Relaxed structures: Fddd TiSi2(001) on F-43m CdS(110)

5 cells of TiSi2(001) on 4 of CdS(110), with [3-10] along [1-10]; the film is strained by +0.4% and −1.4% in the plane and +0.6% along its normal. The learned potential PET-MAD placed the film on the substrate, for up to three pairs of terminations. DFT then relaxed up to 6 Å on each side of the interface, with the rest of the substrate held and the rest of the film rigid, and the same atoms of each slab alone.

The interface (44 Cd, 44 S, 60 Si and 30 Ti atoms), relaxed in r2SCAN+rVV10:
178
Lattice="-8.2902 0 0 -4.1451 -11.7241 0 0 0 48" pbc="T T F"
S -10.355 -10.134 7.143
S -6.21 -10.134 7.143
S -6.21 -4.272 7.143
S -2.065 -4.272 7.143
Cd -8.283 -11.281 7.791
Cd -4.138 -11.281 7.791
Cd -8.283 -5.42 7.791
Cd -4.138 -5.42 7.791
Cd -10.358 -8.759 9.24
Cd -6.213 -8.759 9.24
Cd -6.213 -2.897 9.24
Cd -2.067 -2.897 9.24
S -8.285 -7.306 9.409
S -4.14 -7.306 9.409
S -8.285 -1.444 9.409
S -4.14 -1.444 9.409
S -10.359 -10.213 11.38
S -6.214 -10.213 11.38
S -6.214 -4.351 11.38
S -2.069 -4.351 11.38
Cd -8.287 -11.676 11.474
Cd -4.142 -11.676 11.474
Cd -8.287 -5.814 11.474
Cd -4.142 -5.814 11.474
Cd -10.363 -8.793 13.484
Cd -6.218 -8.793 13.484
S -8.29 -7.327 13.484
S -4.145 -7.327 13.484
Cd -6.218 -2.931 13.484
Cd -2.073 -2.931 13.484
S -8.29 -1.466 13.484
S -4.145 -1.466 13.484
S -10.363 -10.258 15.557
S -6.218 -10.258 15.557
Cd -8.29 -5.862 15.557
Cd -4.145 -5.862 15.557
S -6.218 -4.396 15.557
S -2.072 -4.396 15.557
Cd -4.145 0 15.557
Cd 0 0 15.557
Cd -10.363 -8.793 17.63
Cd -6.218 -8.793 17.63
S -8.29 -7.327 17.63
S -4.145 -7.327 17.63
Cd -6.218 -2.931 17.63
Cd -2.073 -2.931 17.63
S -8.29 -1.466 17.63
S -4.145 -1.466 17.63
S -10.363 -10.258 19.702
S -6.218 -10.258 19.702
Cd -8.29 -5.862 19.702
Cd -4.145 -5.862 19.702
S -6.218 -4.396 19.702
S -2.072 -4.396 19.702
Cd -4.145 0 19.702
Cd 0 0 19.702
Cd -10.363 -8.793 21.775
Cd -6.218 -8.793 21.775
S -8.29 -7.327 21.775
S -4.145 -7.327 21.775
Cd -6.218 -2.931 21.775
Cd -2.073 -2.931 21.775
S -8.29 -1.466 21.775
S -4.145 -1.466 21.775
S -6.227 -10.387 23.769
S -10.369 -10.345 23.8
Cd -8.306 -5.741 23.76
Cd -4.144 -5.745 23.76
S -6.224 -4.31 23.904
S -2.082 -4.321 23.871
Cd -8.274 -0.095 23.895
Cd -4.176 -0.102 23.903
Cd -6.241 -8.668 25.532
S -8.381 -7.382 25.678
S -4.103 -7.378 25.685
Cd -10.389 -8.907 25.906
Cd -6.23 -2.803 26.012
S -8.399 -1.51 25.999
S -4.059 -1.506 26.022
Cd -2.083 -3.12 26.13
S -10.392 -10.605 27.751
S -2.082 -5.047 27.852
Cd -7.839 -11.674 28.017
Cd -4.675 -11.702 28.003
Cd -8.069 -6.448 27.975
Cd -4.412 -6.374 27.952
S -6.252 -4.413 27.953
S -6.245 -8.907 28.1
Ti -10.386 -10.497 30.158
Ti -6.235 -8.013 30.221
Ti -2.09 -5.653 30.187
Ti -6.234 -3.399 30.224
Si -7.769 -10.381 30.425
Si -4.71 -10.394 30.416
Si -3.419 -8.179 30.354
Si -9.082 -8.111 30.352
Si -8.874 -3.309 30.418
Si -3.58 -3.319 30.419
Si -7.556 -1.113 30.446
Si -4.915 -1.102 30.444
Ti -2.081 -1.007 30.365
Si -7.716 -5.645 30.503
Si -4.748 -5.597 30.503
Ti -6.241 -10.423 32.426
Si -7.66 -8.096 32.444
Si -4.808 -8.046 32.447
Si -11.735 -10.448 32.505
Si -9.034 -10.391 32.508
Ti -10.388 -8.08 32.541
Si -9.034 -5.705 32.512
Ti -6.235 -5.737 32.512
Si -3.438 -5.746 32.508
Si -7.622 -3.414 32.515
Si -4.846 -3.361 32.513
Ti -2.079 -3.367 32.499
Si -3.496 -1.044 32.475
Si -0.667 -1.018 32.482
Ti -6.238 -1.044 32.608
Ti -8.314 -11.597 34.642
Si -5.58 -11.61 34.623
Si -6.89 -9.218 34.61
Ti -4.157 -9.233 34.639
Si -5.578 -6.95 34.64
Ti -8.307 -6.911 34.631
Si -9.71 -4.572 34.643
Ti -4.157 -4.562 34.647
Si -6.9 -4.545 34.646
Ti -8.3 -2.201 34.648
Si -2.749 -2.172 34.639
Si -11.051 -11.553 34.674
Si -9.702 -9.277 34.655
Si -2.748 -6.871 34.664
Si -5.561 -2.25 34.674
Si -9.719 -11.619 36.77
Si -6.891 -11.567 36.768
Ti -4.16 -11.594 36.75
Si -5.574 -9.274 36.77
Si -11.036 -9.222 36.768
Ti -8.305 -9.249 36.75
Si -9.719 -6.929 36.77
Si -6.891 -6.877 36.768
Ti -4.16 -6.904 36.75
Ti -8.305 -4.559 36.75
Si -5.574 -4.585 36.77
Si -2.746 -4.532 36.768
Si -6.891 -2.188 36.768
Ti -4.16 -2.214 36.75
Si -1.429 -2.24 36.77
Ti -10.379 -10.42 38.915
Si -7.617 -10.445 38.871
Si -4.846 -10.392 38.871
Ti -6.234 -8.075 38.915
Si -3.472 -8.101 38.871
Si -8.991 -8.047 38.871
Si -7.617 -5.756 38.871
Si -4.846 -5.702 38.871
Ti -2.088 -5.731 38.915
Si -8.991 -3.357 38.871
Ti -6.234 -3.386 38.915
Si -3.472 -3.411 38.871
Si -7.617 -1.066 38.871
Si -4.846 -1.013 38.871
Ti -2.088 -1.041 38.915
Si -11.883 -10.431 40.989
Si -8.871 -10.406 40.985
Ti -6.231 -10.418 40.997
Ti -10.376 -8.073 40.997
Si -7.738 -8.086 40.989
Si -4.726 -8.062 40.985
Si -8.871 -5.717 40.985
Ti -6.231 -5.728 40.997
Si -3.592 -5.741 40.989
Si -7.738 -3.396 40.989
Si -4.726 -3.372 40.985
Ti -2.086 -3.384 40.997
Si -3.592 -1.051 40.989
Ti -6.231 -1.039 40.997
Si -0.581 -1.027 40.985

The strained slab of Fddd TiSi2(001) alone (60 Si and 30 Ti atoms), relaxed in r2SCAN+rVV10:
90
Lattice="-8.2902 0 0 -4.1451 -11.7241 0 0 0 24" pbc="T T F"
Ti -10.384 -10.428 6.689
Si -7.752 -10.45 6.682
Si -4.726 -10.408 6.683
Si -8.871 -8.063 6.683
Ti -6.239 -8.084 6.689
Si -3.607 -8.105 6.682
Si -7.752 -5.76 6.682
Si -4.726 -5.719 6.683
Ti -2.094 -5.739 6.689
Si -8.871 -3.374 6.683
Ti -6.239 -3.394 6.689
Si -3.607 -3.415 6.682
Si -7.752 -1.071 6.682
Si -4.726 -1.029 6.683
Ti -2.094 -1.049 6.689
Si -11.785 -10.457 8.815
Si -8.982 -10.402 8.815
Ti -6.239 -10.43 8.759
Ti -10.384 -8.085 8.759
Si -7.64 -8.113 8.815
Si -4.837 -8.057 8.815
Si -3.495 -5.768 8.815
Si -8.982 -5.712 8.815
Ti -6.239 -5.74 8.759
Si -7.64 -3.423 8.815
Si -4.837 -3.367 8.815
Ti -2.094 -3.395 8.759
Ti -6.239 -1.05 8.759
Si -3.495 -1.078 8.815
Si -0.692 -1.022 8.815
Si -11.038 -11.579 10.933
Ti -8.311 -11.602 10.947
Si -5.584 -11.625 10.933
Si -9.729 -9.28 10.933
Ti -4.166 -9.257 10.947
Si -6.893 -9.234 10.933
Ti -8.311 -6.912 10.947
Si -5.584 -6.935 10.933
Si -2.748 -6.89 10.933
Si -9.729 -4.59 10.933
Ti -4.166 -4.567 10.947
Si -6.893 -4.545 10.933
Ti -8.311 -2.223 10.947
Si -5.584 -2.246 10.933
Si -2.748 -2.2 10.933
Ti -4.166 -11.603 13.038
Ti -8.311 -9.258 13.038
Ti -4.166 -6.913 13.038
Ti -8.311 -4.569 13.038
Ti -4.166 -2.224 13.038
Si -9.725 -11.628 13.057
Si -6.897 -11.576 13.056
Si -5.58 -9.284 13.057
Si -11.042 -9.232 13.056
Si -9.725 -6.939 13.057
Si -6.897 -6.887 13.056
Si -5.58 -4.594 13.057
Si -2.752 -4.542 13.056
Si -6.897 -2.197 13.056
Si -1.435 -2.249 13.057
Si -7.624 -10.455 15.158
Ti -10.385 -10.43 15.203
Si -4.852 -10.401 15.158
Si -8.997 -8.056 15.158
Ti -6.24 -8.085 15.203
Si -3.479 -8.11 15.158
Si -7.624 -5.765 15.158
Si -4.852 -5.712 15.158
Ti -2.095 -5.74 15.203
Si -8.997 -3.367 15.158
Ti -6.24 -3.395 15.203
Si -3.479 -3.42 15.158
Si -7.624 -1.075 15.158
Ti -2.095 -1.05 15.203
Si -4.852 -1.022 15.158
Si -11.889 -10.44 17.276
Si -8.877 -10.416 17.272
Ti -6.237 -10.427 17.285
Ti -10.382 -8.082 17.285
Si -7.744 -8.095 17.276
Si -4.732 -8.071 17.272
Si -3.599 -5.75 17.276
Si -8.877 -5.726 17.272
Ti -6.237 -5.738 17.285
Si -7.744 -3.405 17.276
Si -4.732 -3.381 17.272
Ti -2.092 -3.393 17.285
Si -3.599 -1.061 17.276
Ti -6.237 -1.048 17.285
Si -0.587 -1.036 17.272
